Relaxed surfaces of Hf8N16Li15 (P3m1)

Miller indices refer to the conventional cell with roughly a = 6.5 Å, c = 10.9 Å. A slab's termination, or an adsorbate's site, needn't be the most stable one. Unless it was free, the lattice is the bulk crystal's, which may come from another functional.

A (0001) slab (8 Hf, 15 Li and 16 N atoms), relaxed in r2SCAN with the first 15 atoms held:
39
Lattice="6.4869 0 0 -3.2435 5.6178 0 0 0 24.5462" pbc="T T F"
N 3.243 1.873 10.678
N 0 1.885 10.794
N -1.611 4.675 10.794
N 1.611 4.675 10.794
Li 0 3.745 11.671
Li 1.854 1.07 11.81
Li 4.633 1.07 11.81
Li 3.243 3.477 11.81
Li 0 1.797 12.879
Li -1.687 4.719 12.879
Li 1.687 4.719 12.879
N 1.581 0.913 13.823
N 4.906 0.913 13.823
N 0 3.745 13.753
N 3.243 3.793 13.823
Li 0 1.829 7.508
Li 3.243 1.873 7.482
Li -1.659 4.703 7.508
Li 1.659 4.703 7.508
N 1.615 0.932 8.386
N 4.872 0.932 8.386
N 0 3.745 8.36
N 3.243 3.753 8.386
Hf 3.243 0.004 9.56
Hf 1.625 2.807 9.56
Hf 4.862 2.807 9.56
Hf 0 0 9.714
Hf 3.243 0.02 14.918
Hf 1.639 2.799 14.918
Hf 4.848 2.799 14.918
Hf 0 0 15.041
N 3.243 1.873 16.149
N 0 1.886 16.188
N -1.61 4.675 16.188
N 1.61 4.675 16.188
Li 0 3.745 17.032
Li 1.649 0.952 17.061
Li 4.838 0.952 17.061
Li 3.243 3.714 17.061
